Relaxed structures: amorphous SiO2/HfO2 with an oxide layer of 75% Sc and 25% Cs

Each slab has the added oxide between SiO2 below and HfO2 above. Learned potentials melted, quenched and relaxed it. DFT then relaxed only its middle, for up to 12 steps.

A slab (Cs2Hf24O106Sc6Si24), relaxed in r2SCAN:
162
Lattice="10.5 0 0 0 10.5 0 0 0 29" pbc="T T F"
O 0.204 5.249 5.228
O 2.096 7.242 5.362
O 9.776 2.42 5.483
O 7.091 1.838 5.629
O 10 7.893 5.584
O 7.37 8.236 5.566
O 4.869 7.239 5.697
O 8.949 10.359 5.692
Si 0.604 6.722 5.849
Si 8.625 1.405 6.115
Si 10.411 3.842 6.065
O 4.255 3.054 6.233
Si 3.409 7.758 6.206
Si 8.78 8.806 6.165
O 3.461 9.398 6.231
Si 6.324 7.329 6.419
Si 5.748 2.313 6.516
O 1.421 3.504 6.648
O 7.015 5.874 6.608
O 5.224 0.851 7.037
O 9.135 4.276 6.978
O 2.651 1.291 7.224
Si 2.862 2.906 7.155
Si 3.783 0.12 7.262
O 6.499 3.457 7.388
Si 7.624 4.631 7.432
O 0.657 6.54 7.466
O 3.221 7.095 7.684
O 8.755 1.414 7.758
O 8.639 8.682 7.814
O 6.136 8.044 7.883
Si 1.826 6.92 8.508
O 3.176 3.6 8.613
O 3.758 9.966 8.723
Si 7.291 8.768 8.773
O 7.843 4.937 8.996
O 7.026 10.352 9.021
Si 8.082 1.072 9.212
O 1.649 8.349 9.286
O 7.16 2.351 9.586
O 2.08 5.745 9.578
Si 3.293 4.669 9.79
O 4.73 5.459 9.813
Si 2.836 9.316 9.923
Si 7.581 3.762 10.227
O 7.6 8.155 10.182
O 9.102 0.828 10.412
Cs 10.033 6.202 10.809
O 3.771 8.372 10.848
O 2.129 10.412 10.901
O 8.903 3.607 11.119
O 3.033 3.816 11.118
O 6.288 4.052 11.212
Si 5.635 5.517 11.194
O 7.009 6.331 11.638
Si 7.271 7.941 11.739
Sc 9.489 1.93 12.025
O 1.161 2.092 12.163
O 4.567 6.226 12.211
Si 1.562 0.427 12.342
Si 4.394 7.881 12.263
O 5.899 8.549 12.319
Si 2.208 3.517 12.482
O 8.602 8.407 12.502
O 0.022 10.314 12.636
O 1.406 4.865 12.841
O 0.639 7.778 13.059
Si 9.982 8.866 13.262
O 2.426 0.226 13.646
O 3.161 2.958 13.588
O 3.533 8.122 13.56
O 8.792 1.959 13.836
Sc 1.479 6.412 14.209
O 9.547 8.884 14.822
Cs 5.316 5.222 15.037
Sc 2.133 2.05 15.052
O 6.475 2.465 15.078
Si 8.007 1.956 15.243
O 0.879 3.53 15.226
Hf 3.35 9.227 15.311
O 10.309 6.449 15.432
O 4.931 10.296 15.39
O 2.531 7.158 15.818
Si 9.235 7.656 15.847
O 7.811 6.915 15.979
O 8.106 0.568 16.073
Sc 5.095 1.59 16.146
O 2.234 0.12 16.164
O 3.496 2.958 16.172
Sc 10.163 4.536 16.236
O 8.617 3.126 16.302
O 9.31 8.25 17.4
O 3.793 8.765 17.524
O 1.113 4.969 17.718
O 6.522 1.75 17.838
O 3.674 5.224 17.819
Sc 7.693 10.372 17.843
O 1.308 1.756 17.938
O 6.431 5.165 17.888
O 8.987 5.178 17.917
Hf 2.577 6.988 17.914
O 6.631 8.641 17.936
O 3.906 1.448 17.955
Hf 2.699 3.392 18.009
O 1.324 8.668 18.004
Hf 7.647 3.529 18.132
Hf 7.72 6.885 18.127
Hf 2.526 10.408 18.202
O 9.347 10.489 19.008
O 9.218 3.135 19.295
Hf 10.366 8.656 19.32
Hf 5.036 5.224 19.4
Hf 10.451 5.175 19.41
Hf 5.184 8.7 19.371
Hf 0.041 1.645 19.453
Hf 5.213 1.582 19.474
O 4.026 3.398 19.54
O 3.971 7.043 19.469
O 9.193 7.003 19.611
O 1.257 6.784 19.728
O 3.982 10.29 19.715
O 6.473 6.871 19.85
O 6.541 10.45 19.825
O 6.524 3.414 19.873
O 1.248 3.472 19.882
O 1.243 10.416 19.889
O 0.114 1.656 21.519
O 5.362 1.655 21.52
O 0.113 5.154 21.516
O 5.362 5.155 21.521
O 0.112 8.66 21.518
O 5.363 8.654 21.517
O 2.641 1.659 21.713
O 7.891 1.652 21.718
O 2.641 5.158 21.715
O 7.889 5.151 21.715
O 2.64 8.66 21.71
O 7.89 8.656 21.716
Hf 1.527 3.408 22.001
Hf 6.775 3.402 22.005
Hf 1.526 6.91 21.998
Hf 6.776 6.903 22.003
Hf 1.524 10.409 21.999
Hf 6.776 10.405 22.004
Hf 4.11 1.656 23.105
Hf 9.364 1.654 23.106
Hf 4.112 5.157 23.106
Hf 9.363 5.153 23.102
Hf 4.11 8.658 23.101
Hf 9.363 8.657 23.104
O 0.158 3.408 23.474
O 2.965 3.408 23.53
O 5.407 3.404 23.478
O 8.216 3.405 23.532
O 0.159 6.909 23.471
O 2.966 6.909 23.525
O 5.409 6.909 23.477
O 8.218 6.903 23.527
O 0.154 10.409 23.474
O 2.96 10.409 23.529
O 5.401 10.405 23.472
O 8.211 10.405 23.537

A slab (Cs2Hf24O106Sc6Si24), relaxed in r2SCAN:
162
Lattice="10.5 0 0 0 10.5 0 0 0 29" pbc="T T F"
O 7.592 0.254 5.232
O 5.003 0.852 5.222
O 8.409 8.034 5.237
O 2.281 0.068 5.508
O 10.147 10.115 5.458
O 7.334 5.437 5.609
O 4.732 4.597 5.672
O 6.743 2.852 5.778
Si 8.635 9.6 5.76
Si 6.46 1.243 5.892
O 2.041 4.934 5.946
Si 3.574 0.929 6.021
O 3.147 2.494 5.975
O 9.927 5.965 6.042
Si 8.407 6.592 6.068
Si 6.264 4.363 6.227
Si 3.355 4.049 6.36
Si 0.918 10.482 6.407
Si 0.693 5.272 6.813
O 0.814 1.424 7.129
O 8.428 9.501 7.369
O 3.861 0.274 7.496
O 6.341 0.931 7.485
O 0.218 3.897 7.478
O 7.872 6.981 7.56
O 0.94 9.397 7.611
O 5.873 8.886 7.676
O 6.105 4.55 7.859
O 3.555 4.084 7.986
O 1.153 6.205 8.041
Si 7.405 8.448 8.064
Si 5.293 10.36 8.137
Si 0.314 2.493 8.219
O 9.287 2.164 8.612
Si 4.897 4.13 8.9
Si 0.372 9.392 9.131
O 9.535 10.215 9.438
Si 1.246 6.757 9.543
O 1.187 2.531 9.603
O 0.089 7.883 9.627
O 5.279 2.744 9.662
O 7.445 8.615 9.666
Si 8.979 1.159 9.832
O 2.664 7.498 9.812
O 5.346 10.334 9.751
O 1.553 10.079 9.985
O 4.602 5.181 10.113
O 7.44 1.289 10.204
O 5.112 7.957 10.546
Si 6.186 9.147 10.537
O 1.077 5.684 10.74
Si 6.47 2.484 10.757
O 7.278 3.908 10.879
Si 3.609 7.894 11.06
O 9.814 1.547 11.159
Si 0.784 2.199 11.159
Si 1.778 10.102 11.582
Si 4.271 5.226 11.702
O 3.141 9.245 11.845
O 1.872 1.214 11.891
O 7.4 6.496 11.979
O 6.66 9.473 12.039
O 0.603 3.514 12.064
O 2.988 4.302 12.082
Si 1.451 4.894 12.104
O 3.671 6.685 12.142
O 6.015 1.97 12.209
Si 7.178 4.923 12.168
O 0.532 9.449 12.367
O 5.544 4.814 12.592
Sc 6.837 0.592 13.307
O 8.098 4.333 13.354
Sc 7.478 7.915 13.378
O 1.017 5.542 13.508
O 9.964 1.461 13.945
O 8.393 9.647 14.024
Hf 10.439 10.017 14.161
Sc 9.71 5.031 14.297
O 8.86 6.832 14.344
O 5.367 10.351 14.498
O 1.948 10.198 14.615
Cs 2.297 2.64 14.716
O 7.639 1.365 15.259
Si 9.225 1.807 15.366
O 6.874 7.994 15.417
Cs 6.057 4.26 15.464
Hf 3.652 9.685 15.454
O 9.569 3.372 15.733
O 0.007 8.585 15.759
O 3.298 7.853 15.992
Sc 6.815 9.958 16.001
O 10.236 5.836 16.232
O 10.079 0.71 16.276
Sc 1.392 7.044 16.28
Hf 8.7 7.52 16.251
O 2.67 0.068 17.101
O 5.045 9.778 17.072
O 4.526 2.647 17.393
O 8.163 9.26 17.407
Hf 0.765 9.985 17.427
O 7.599 3.28 17.558
O 2.59 5.918 17.57
O 8.017 6.129 17.575
Hf 9.335 4.434 17.665
O 1.908 3.107 17.822
O 0.987 7.99 18.035
Sc 4.287 7.557 18.075
Hf 4.304 0.913 18.242
Hf 3.577 4.264 18.151
O 5.188 5.65 18.402
O 6.193 0.88 18.936
O 9.761 2.81 18.867
O 0.621 0.47 19.026
O 0.058 5.351 18.964
O 5.934 8.107 19.041
Hf 7.701 2.473 19.3
Hf 7.379 9.581 19.326
Hf 1.153 2.304 19.427
Hf 6.977 6.299 19.352
Hf 1.591 6.414 19.404
O 3.193 7.716 19.693
O 3.13 1.254 19.762
O 7.961 4.505 19.823
O 8.492 0.702 19.888
O 2.817 4.563 19.887
O 8.306 7.842 19.867
O 1.787 2.667 21.477
O 7.035 2.67 21.488
O 1.784 6.171 21.481
O 7.031 6.173 21.494
O 1.782 9.662 21.477
O 7.03 9.666 21.49
O 4.316 2.666 21.678
O 9.563 2.668 21.682
O 4.314 6.166 21.675
O 9.56 6.168 21.682
O 4.311 9.664 21.683
O 9.559 9.664 21.686
Hf 3.202 0.915 21.96
Hf 8.45 0.916 21.971
Hf 3.2 4.416 21.959
Hf 8.448 4.417 21.974
Hf 3.197 7.914 21.962
Hf 8.444 7.916 21.976
Hf 0.54 2.664 23.065
Hf 5.785 2.665 23.072
Hf 0.535 6.165 23.067
Hf 5.779 6.165 23.075
Hf 0.538 9.662 23.067
Hf 5.784 9.664 23.075
O 1.833 0.912 23.431
O 7.08 0.917 23.443
O 1.833 4.411 23.434
O 7.08 4.413 23.449
O 1.833 7.918 23.441
O 4.638 0.917 23.494
O 9.893 0.916 23.494
O 4.637 4.418 23.491
O 9.892 4.418 23.496
O 4.636 7.912 23.494
O 7.08 7.92 23.454
O 9.891 7.913 23.498

A slab (Cs2Hf24O106Sc6Si24), relaxed in r2SCAN:
162
Lattice="10.5 0 0 0 10.5 0 0 0 29" pbc="T T F"
O 1.678 7.81 5.038
O 2.26 10.498 5.271
O 1.025 2.388 5.48
O 1.518 5.007 5.536
O 9.948 6.637 5.503
O 4.038 8.484 5.69
O 7.526 5.428 5.809
Si 1.042 6.544 5.819
Si 2.509 8.99 5.796
Si 2.102 1.363 6.146
O 3.497 2.172 6.136
O 5.747 3.474 6.21
O 9.637 4.157 6.229
O 5.216 6.1 6.17
O 5.687 0.768 6.296
Si 0.705 3.779 6.255
Si 9.001 5.64 6.357
Si 6.244 4.941 6.656
Si 4.938 7.596 6.698
Si 4.978 2.168 6.75
O 6.199 8.6 6.971
O 2.074 9.091 7.348
O 1.365 6.654 7.418
Si 6.011 10.142 7.437
O 1.629 1.094 7.694
O 8.922 6.267 7.849
O 0.963 3.523 7.857
O 7.383 0.137 8.105
O 4.189 7.248 8.066
O 9.574 1.588 8.154
O 6.573 4.87 8.263
Si 1.471 7.997 8.344
O 4.911 2.234 8.393
Si 0.591 2.062 8.498
O 4.709 10.22 8.463
O 10.448 8.305 8.771
Si 7.654 5.968 8.889
Si 8.236 1.189 8.973
O 6.653 7.207 9.175
Si 5.046 7.268 9.525
O 7.331 2.345 9.598
Si 5.696 2.315 9.833
O 2.269 7.953 9.759
O 8.863 10.485 9.996
O 0.799 2.215 10.051
Si 9.795 9.144 10.06
Si 4.537 10.152 10.058
O 8.311 5.482 10.274
O 4.626 6.035 10.44
O 5.009 8.636 10.439
O 5.419 0.897 10.629
O 3.04 10.318 10.6
O 5.342 3.541 10.793
Sc 1.06 3.982 10.829
O 8.996 7.959 10.863
O 0.563 9.612 10.946
Si 2.075 9.059 10.97
O 0.264 5.842 11.238
O 2.871 4.26 11.283
Si 9.234 6.387 11.285
Si 4.39 4.738 11.401
O 2.395 8.442 12.392
O 0.055 3.471 12.531
O 8.85 6.181 12.832
O 4.766 5.102 12.938
Cs 7.2 8.693 13.263
Sc 0.049 5.374 13.524
O 1.563 1.596 13.639
Si 0.122 2.363 13.719
O 9.481 1.313 14.048
O 1.992 6.194 14.066
Hf 1.691 8.185 14.217
O 10.412 8.831 14.299
O 3.209 10.162 14.432
Sc 3.96 5.942 14.506
O 4.546 7.869 14.756
Si 2.436 1.048 14.888
O 0.136 3.483 14.951
Cs 6.751 2.43 15.076
O 3.454 2.198 15.356
O 10.113 5.902 15.391
Sc 9.893 10.344 15.456
Si 3.876 9.101 15.584
O 1.353 0.629 16.067
O 2.459 8.482 16.093
Si 10.331 4.539 16.179
O 8.127 0.092 16.263
O 4.3 5.008 16.354
O 4.786 10.007 16.529
Sc 3.04 3.411 16.819
O 1.256 4.411 17.005
O 9.02 4.174 17.059
O 10.173 9.559 17.472
O 2.787 1.798 18.123
Hf 1.28 0.074 18.17
O 6.707 6.639 18.169
Hf 8.414 10.44 18.177
O 6.636 1.375 18.274
O 10.098 1.417 18.327
Hf 4.877 5.625 18.312
O 6.66 9.302 18.323
O 3.159 6.83 18.403
O 10.113 6.231 18.527
Hf 5.046 10.44 18.468
Hf 8.207 5.232 18.564
O 3.118 9.765 18.597
O 6.298 4.147 18.719
O 3.486 4.191 18.806
Sc 1.591 5.44 18.753
O 1.099 8.973 19.611
O 8.572 8.884 19.703
Hf 6.742 2.519 19.848
O 1.159 3.714 19.806
O 8.533 3.672 19.796
Hf 6.683 7.911 19.825
Hf 2.903 2.58 19.922
Hf 10.115 7.663 19.925
Hf 3.021 8.168 19.886
Hf 10.109 2.438 19.979
O 4.925 8.982 20.017
O 4.819 1.567 20.175
O 5.013 6.409 20.244
O 1.381 1.161 20.262
O 8.332 1.177 20.277
O 8.267 6.418 20.315
O 1.448 6.6 20.39
O 3.114 4.646 21.907
O 6.616 4.646 21.908
O 10.116 4.648 21.91
O 3.116 9.896 21.896
O 6.613 9.899 21.897
O 10.116 9.902 21.895
O 3.115 1.923 22.091
O 6.615 1.923 22.094
O 10.115 1.927 22.092
O 3.116 7.17 22.102
O 6.616 7.171 22.1
O 10.116 7.173 22.09
Hf 1.364 0.808 22.378
Hf 4.864 0.807 22.376
Hf 8.365 0.81 22.377
Hf 1.365 6.056 22.391
Hf 4.865 6.056 22.392
Hf 8.366 6.056 22.392
Hf 3.115 3.389 23.486
Hf 6.615 3.389 23.488
Hf 10.116 3.389 23.49
Hf 3.116 8.645 23.483
Hf 6.616 8.645 23.483
Hf 10.116 8.644 23.477
O 1.364 9.935 23.849
O 4.863 9.936 23.85
O 8.362 9.935 23.846
O 1.365 2.239 23.909
O 4.863 2.24 23.907
O 8.365 2.24 23.911
O 1.366 4.682 23.863
O 4.864 4.682 23.861
O 8.364 4.682 23.865
O 1.361 7.495 23.912
O 4.866 7.495 23.915
O 8.369 7.496 23.912

A slab (Cs2Hf24O106Sc6Si24), relaxed in r2SCAN:
162
Lattice="10.5 0 0 0 10.5 0 0 0 29" pbc="T T F"
O 5.72 2.302 5.139
O 0.426 2.668 5.074
O 3.056 2.138 5.196
O 8.345 2.953 5.226
O 6.562 4.777 5.705
Si 6.883 3.196 5.834
Si 9.728 3.36 5.935
Si 4.426 1.811 5.987
Si 1.737 2.535 6.03
O 4.343 6.039 6.029
O 10.031 4.957 6.06
O 3.531 8.483 6.107
O 1.696 6.511 6.208
O 4.562 0.267 6.364
Si 3.181 6.99 6.609
O 1.871 3.975 6.798
Si 5.746 5.693 6.754
Si 0.891 5.282 6.9
O 1.403 1.349 7.106
O 6.633 6.939 7.242
Si 4.098 9.515 7.23
O 4.299 2.592 7.41
O 6.863 2.815 7.429
O 9.836 2.84 7.489
O 9.449 0.381 7.964
Si 0.095 1.511 8.062
O 5.412 4.876 8.115
O 5.341 8.984 8.119
Si 5.512 3.273 8.229
O 3.284 7.019 8.244
O 7.892 8.933 8.291
O 0.522 5.616 8.438
Si 6.588 8.017 8.446
O 2.936 9.624 8.382
Si 8.664 10.053 9.098
Si 2.773 8.233 9.226
O 0.631 1.613 9.579
O 1.332 7.72 9.714
O 7.568 0.501 9.862
O 5.584 3.017 9.869
Si 0.931 6.146 9.891
O 6.562 7.526 9.969
O 9.681 9.437 10.181
O 2.143 5.139 10.299
O 3.605 8.539 10.539
Cs 8.787 3.629 10.586
O 2.69 0.535 11.036
O 6.025 5.287 10.961
O 10.325 6.045 11.03
Si 1.27 1.347 11.072
O 5.392 10.196 11.201
Si 6.918 0.234 11.341
Si 5.363 3.864 11.313
Si 6.388 6.803 11.401
Si 3.8 9.885 11.428
O 1.42 2.855 11.658
O 3.814 3.824 11.653
Si 2.267 4.271 11.676
Si 9.71 9.692 11.801
O 0.093 0.607 11.933
O 6.733 1.635 12.08
O 8.096 9.922 12.147
O 7.744 6.834 12.278
O 5.238 7.403 12.325
O 10.393 8.561 12.664
Sc 0.434 6.634 12.841
O 5.955 3.667 12.885
O 1.849 5.168 12.921
O 3.537 9.369 12.925
Si 5.998 2.072 13.514
Si 4.573 8.278 13.553
O 4.481 1.675 13.801
Si 8.028 6.706 13.896
O 9.52 6.077 14.026
O 3.75 7.109 14.302
O 5.674 9.077 14.376
O 7.002 1.488 14.636
Sc 4.922 5.206 14.595
O 6.838 5.834 14.585
O 8.031 8.047 14.815
Cs 10.029 2.376 15.148
Sc 3.801 1.815 15.732
Hf 6.771 10.178 15.693
O 4.905 3.65 15.752
O 1.31 8.416 15.792
O 2.053 0.841 15.96
Sc 9.789 8.113 15.997
Sc 2.86 7.148 16.14
O 2.004 5.389 16.278
O 8.763 10.008 16.268
O 4.985 0.442 16.436
O 4.875 6.122 16.352
Sc 6.788 6.967 16.513
O 8.858 6.517 16.918
O 6.268 8.744 17.12
Hf 1.677 10.024 17.33
O 3.355 3.148 17.745
Hf 5.158 4.482 17.72
O 3.278 8.526 17.665
O 10.408 8.8 17.845
O 6.98 3.36 17.852
O 7.001 0.465 18.041
O 10.36 3.88 17.97
Hf 1.843 4.674 18.064
O 0.217 0.864 18.224
O 6.625 5.842 18.158
Hf 8.465 5.009 18.313
Hf 5.033 9.967 18.323
Hf 8.909 10.229 18.365
O 3.079 0.439 18.536
O 3.689 5.648 18.69
O 1.361 6.375 18.971
Hf 6.913 2.109 19.44
Hf 3.543 2.138 19.528
Hf 10.278 2.45 19.471
Hf 3.222 7.484 19.497
Hf 10.321 7.603 19.548
O 5.218 0.969 19.713
O 9.091 6.119 19.702
O 8.713 1.166 19.751
O 5.132 3.492 19.774
O 4.854 8.663 19.839
O 1.692 3.246 19.864
O 8.579 3.576 19.926
O 8.786 8.944 19.876
O 1.643 8.721 19.974
O 3.383 2.339 21.599
O 6.891 2.337 21.603
O 10.381 2.339 21.603
O 3.382 7.591 21.593
O 6.886 7.586 21.595
O 10.381 7.59 21.592
O 3.381 4.863 21.796
O 6.884 4.863 21.795
O 10.379 4.864 21.794
O 3.385 10.117 21.789
O 6.884 10.114 21.784
O 10.381 10.117 21.786
Hf 1.629 3.75 22.085
Hf 8.631 3.746 22.09
Hf 5.132 3.751 22.087
Hf 1.631 9.003 22.073
Hf 5.133 9 22.076
Hf 8.632 8.997 22.072
Hf 3.384 1.086 23.181
Hf 6.885 1.079 23.182
Hf 10.381 1.082 23.182
Hf 3.379 6.339 23.179
Hf 6.882 6.336 23.181
Hf 10.38 6.338 23.178
O 1.628 7.63 23.545
O 1.633 2.377 23.556
O 5.131 2.377 23.556
O 8.633 2.374 23.564
O 1.629 5.189 23.609
O 5.131 5.191 23.608
O 8.629 5.187 23.612
O 5.128 7.632 23.551
O 8.632 7.629 23.551
O 1.632 10.436 23.601
O 5.136 10.435 23.605
O 8.63 10.431 23.602

A slab (Cs2Hf24O106Sc6Si24), relaxed in r2SCAN:
162
Lattice="10.5 0 0 0 10.5 0 0 0 29" pbc="T T F"
O 8.34 2.939 5.042
O 9.342 5.638 5.281
O 2.795 9.296 5.472
O 4.373 0.968 5.63
O 0.444 3.66 5.64
O 0.24 7.899 5.605
Si 9.357 4.074 5.728
O 2.63 5.498 5.746
O 7.881 7.636 6.002
Si 9.432 7.019 6.149
O 5.598 9.187 6.052
O 2.979 3.093 6.246
O 5.832 3.13 6.17
Si 4.148 9.952 6.177
O 5.072 6.774 6.339
Si 1.552 8.604 6.345
Si 7.42 2.819 6.45
Si 1.805 4.212 6.371
Si 4.413 2.364 6.478
Si 6.339 7.835 6.616
Si 3.541 6.37 6.794
O 8.438 3.956 7.126
O 2.469 7.542 7.209
O 0.802 9.751 7.208
O 7.462 1.465 7.383
O 9.897 6.681 7.689
O 1.189 4.68 7.828
O 3.784 10.035 7.77
O 4.423 2.023 8.066
O 3.766 5.393 8.069
O 6.7 7.83 8.194
Si 0.62 0.262 8.447
O 9.77 1.144 8.434
O 1.883 1.278 8.448
Si 3.447 0.871 8.631
Si 0.252 5.694 8.689
Si 8.202 1.289 8.838
Si 4.195 5.513 9.643
O 1.038 6.692 9.65
O 7.82 2.634 9.662
O 9.742 4.902 9.682
O 5.762 5.875 9.683
Si 6.566 7.273 9.706
O 0.738 9.857 9.77
O 7.96 0.068 9.92
O 3.801 0.555 10.144
O 8.005 6.812 10.264
O 4.037 4.089 10.418
O 3.448 6.752 10.372
O 5.878 8.395 10.645
Si 8.929 5.641 10.873
Si 1.931 6.788 10.996
Si 7.598 2.874 11.241
Si 0.852 9.656 11.354
Si 8.341 0.041 11.531
O 6.055 2.846 11.647
Si 3.494 0.611 11.709
O 8.207 4.329 11.682
O 1.494 8.214 11.682
Si 4.568 3.461 11.834
O 9.827 9.954 11.898
O 1.936 0.201 12.024
O 8.333 1.627 12.017
O 1.848 5.571 11.996
O 9.685 6.286 12.11
O 3.64 2.147 12.224
Si 5.757 8.937 12.183
O 7.205 9.757 12.381
O 4.573 10.096 12.373
O 4.444 4.488 13.054
O 5.479 7.792 13.24
Sc 2.513 4.749 13.614
Sc 9.286 5.175 13.65
O 0.511 4.095 13.86
O 7.141 5.876 14.764
O 2.812 6.301 14.794
Sc 5.158 6.507 14.758
O 9.746 6.497 15.152
Cs 7.527 0.875 15.279
Cs 2.707 10.138 15.254
O 2.586 3.26 15.42
O 8.953 3.944 15.5
Hf 0.434 3.293 15.678
Sc 1.133 6.606 15.836
O 5.294 7.964 16.121
O 4.868 4.554 16.206
Hf 8.265 5.665 16.286
O 0.08 1.523 16.362
O 4.638 1.762 16.395
Si 3.93 3.241 16.358
O 0.749 4.858 16.907
O 0.962 8.196 16.876
O 6.909 6.133 17.774
O 3.559 3.335 18.007
Hf 5.257 8.365 17.99
O 6.372 10.218 17.98
O 9.028 9.995 18.135
O 9.455 6.485 18.221
O 3.842 9.893 18.153
Sc 10.147 1.3 18.325
O 6.199 2.964 18.293
O 8.968 3.197 18.262
Sc 5.348 4.858 18.331
O 4.143 6.624 18.279
Hf 5.133 1.236 18.38
Hf 10.452 8.563 18.516
Hf 10.423 4.563 18.761
O 0.986 10.373 18.912
O 0.936 2.744 19.038
O 6.701 8.185 19.517
O 1.576 5.088 19.738
Hf 7.878 6.507 19.678
O 1.552 8.044 19.662
Hf 7.72 10.046 19.696
Hf 7.612 2.99 19.787
Hf 2.674 3.253 19.796
Hf 2.941 6.588 19.849
Hf 2.677 9.871 19.783
O 6.484 1.202 20.026
O 3.645 1.336 20.028
O 6.708 4.86 19.958
O 9.05 1.28 20.183
O 9.167 8.318 20.225
O 4.03 4.778 20.253
O 9.211 4.854 20.319
O 4.008 8.344 20.306
O 2.753 3.062 21.909
O 8.005 3.062 21.899
O 2.754 6.561 21.91
O 8.005 6.561 21.899
O 2.753 10.063 21.91
O 8.004 10.063 21.9
O 0.031 3.059 22.099
O 5.279 3.057 22.104
O 0.032 6.559 22.098
O 5.279 6.556 22.103
O 0.03 10.057 22.101
O 5.279 10.057 22.104
Hf 4.166 1.308 22.396
Hf 9.418 1.308 22.384
Hf 4.166 4.807 22.396
Hf 9.418 4.808 22.384
Hf 4.167 8.307 22.395
Hf 9.418 8.307 22.384
Hf 1.501 3.057 23.492
Hf 6.755 3.056 23.486
Hf 1.5 6.557 23.491
Hf 6.755 6.556 23.485
Hf 1.501 10.056 23.492
Hf 6.755 10.056 23.486
O 0.354 1.307 23.912
O 2.795 1.311 23.869
O 5.608 1.306 23.917
O 8.048 1.31 23.856
O 0.354 4.809 23.913
O 2.795 4.808 23.867
O 5.608 4.807 23.917
O 8.048 4.809 23.855
O 0.353 8.306 23.914
O 2.796 8.31 23.866
O 5.607 8.306 23.917
O 8.047 8.309 23.854

A slab (Cs2Hf24O106Sc6Si24), relaxed in r2SCAN:
162
Lattice="10.5 0 0 0 10.5 0 0 0 29" pbc="T T F"
O 6.88 1.986 5.194
O 9.453 3.037 5.184
O 0.9 5.006 5.288
O 8.8 5.603 5.409
O 7.811 8.13 5.429
O 8.746 0.333 5.567
O 3.539 5.602 5.586
O 6.226 5.941 5.688
O 4.389 0.881 5.847
Si 8.409 1.913 5.77
Si 9.922 4.499 5.804
O 1.839 7.519 5.798
O 4.967 3.49 5.893
Si 7.684 6.596 6.031
Si 5.539 1.998 6.117
Si 2.026 5.938 6.051
O 10.185 8.838 6.117
O 2.057 10.131 6.099
Si 4.941 5.082 6.204
Si 8.664 9.329 6.178
Si 1.22 8.806 6.541
Si 3.386 0.126 6.888
O 8.416 2.32 7.341
O 10.035 4.465 7.433
O 7.998 6.759 7.645
O 3.985 9.291 7.574
O 5.978 1.661 7.663
O 1.813 5.718 7.652
O 8.048 9.364 7.698
O 4.933 5.23 7.807
O 3.024 1.074 8.132
O 1.68 3.224 8.23
O 1.264 8.725 8.162
Si 0.859 4.606 8.347
O 5.887 7.891 8.356
Si 7.259 2.281 8.457
Si 7.469 8.053 8.497
Si 4.512 8.521 8.875
O 9.995 0.119 9.009
Si 2.825 2.402 9.007
O 6.773 3.731 9.003
Si 5.295 4.379 9.105
O 4.209 3.187 9.239
Si 0.56 9.432 9.403
O 3.583 7.299 9.46
O 7.831 1.515 9.731
O 0.587 4.966 9.896
O 7.742 7.924 10.076
Si 9.138 0.769 10.248
O 10.262 8.265 10.165
O 4.859 9.45 10.168
O 5.199 5.346 10.387
O 2.377 2.083 10.535
O 1.534 10.168 10.457
Si 3.972 6.374 10.758
Si 8.903 8.512 11.014
O 10.273 1.598 11.093
Si 1.34 1.085 11.247
O 8.65 10.094 11.232
O 2.801 5.376 11.272
Si 1.158 5.036 11.457
Si 4.876 9.037 11.772
O 4.588 7.39 11.875
O 0.709 6.435 12.156
O 0.744 3.776 12.319
O 3.49 9.661 12.33
O 9.111 7.937 12.475
Cs 4.88 2.758 12.556
O 6.137 9.566 12.563
O 7.767 1.958 12.66
O 1.618 0.828 12.823
Si 0.061 7.528 13.12
Sc 9.569 2.479 13.27
O 1.154 8.757 13.297
Si 2.31 9.918 13.383
Sc 7.36 0.384 13.655
O 9.296 0.63 14.381
O 10.105 6.994 14.534
O 9.155 3.688 14.658
O 2.998 10.094 14.821
O 5.849 0.967 14.962
Cs 3.34 6.768 15.056
Hf 4.64 10.413 16.047
Sc 10.213 0.074 16.06
O 5.605 8.775 16.174
Sc 9.96 3.747 16.349
O 0.824 8.835 16.33
O 0.552 1.952 16.393
Hf 9.901 7.405 16.423
O 0.476 5.528 16.571
O 8.616 9.189 16.607
O 3.168 0.062 17.693
O 8.22 6.83 17.67
O 8.212 3.752 17.796
Hf 6.921 8.666 17.778
O 5.884 0.252 17.885
O 2.754 3.708 17.98
O 2.804 7.155 17.995
O 5.593 3.725 18.063
O 5.711 6.966 18.079
O 0.415 0.127 18.173
Hf 1.536 1.955 18.295
Sc 6.779 2.074 18.327
O 0.324 3.642 18.3
O 0.293 7.293 18.287
Hf 6.891 5.315 18.442
Hf 1.575 5.42 18.401
Hf 1.647 8.928 18.362
O 8.391 1.746 19.422
O 8.336 8.91 19.368
Hf 4.396 0.125 19.504
Hf 4.168 3.646 19.546
Hf 4.255 7.176 19.544
O 3.136 1.81 19.639
Hf 9.403 3.542 19.645
Sc 9.569 0.069 19.707
Hf 9.382 7.186 19.688
O 3.133 5.421 19.818
O 3.134 8.979 19.766
O 8.305 5.375 19.874
O 5.648 8.897 19.861
O 5.642 1.91 20.003
O 0.388 1.92 20.059
O 0.353 5.448 20.051
O 5.638 5.367 20.068
O 0.387 8.882 20.099
O 4.479 0.149 21.706
O 9.728 0.147 21.703
O 4.478 3.647 21.707
O 9.727 3.642 21.698
O 4.478 7.147 21.706
O 9.726 7.146 21.698
O 1.759 0.146 21.897
O 7.008 0.151 21.901
O 1.758 3.648 21.894
O 7.007 3.649 21.9
O 1.757 7.146 21.898
O 7.007 7.15 21.906
Hf 0.643 1.896 22.179
Hf 5.893 1.9 22.189
Hf 0.645 5.395 22.18
Hf 5.895 5.399 22.191
Hf 0.645 8.896 22.182
Hf 5.896 8.901 22.189
Hf 3.231 0.146 23.289
Hf 8.482 0.149 23.289
Hf 3.229 3.646 23.289
Hf 8.483 3.647 23.287
Hf 3.231 7.146 23.29
Hf 8.485 7.147 23.29
O 2.086 1.899 23.705
O 4.529 1.897 23.666
O 7.337 1.9 23.714
O 9.781 1.897 23.659
O 2.086 5.396 23.711
O 4.529 5.398 23.665
O 7.339 5.398 23.716
O 9.781 5.395 23.655
O 2.087 8.898 23.712
O 4.529 8.896 23.662
O 7.339 8.903 23.716
O 9.781 8.892 23.658
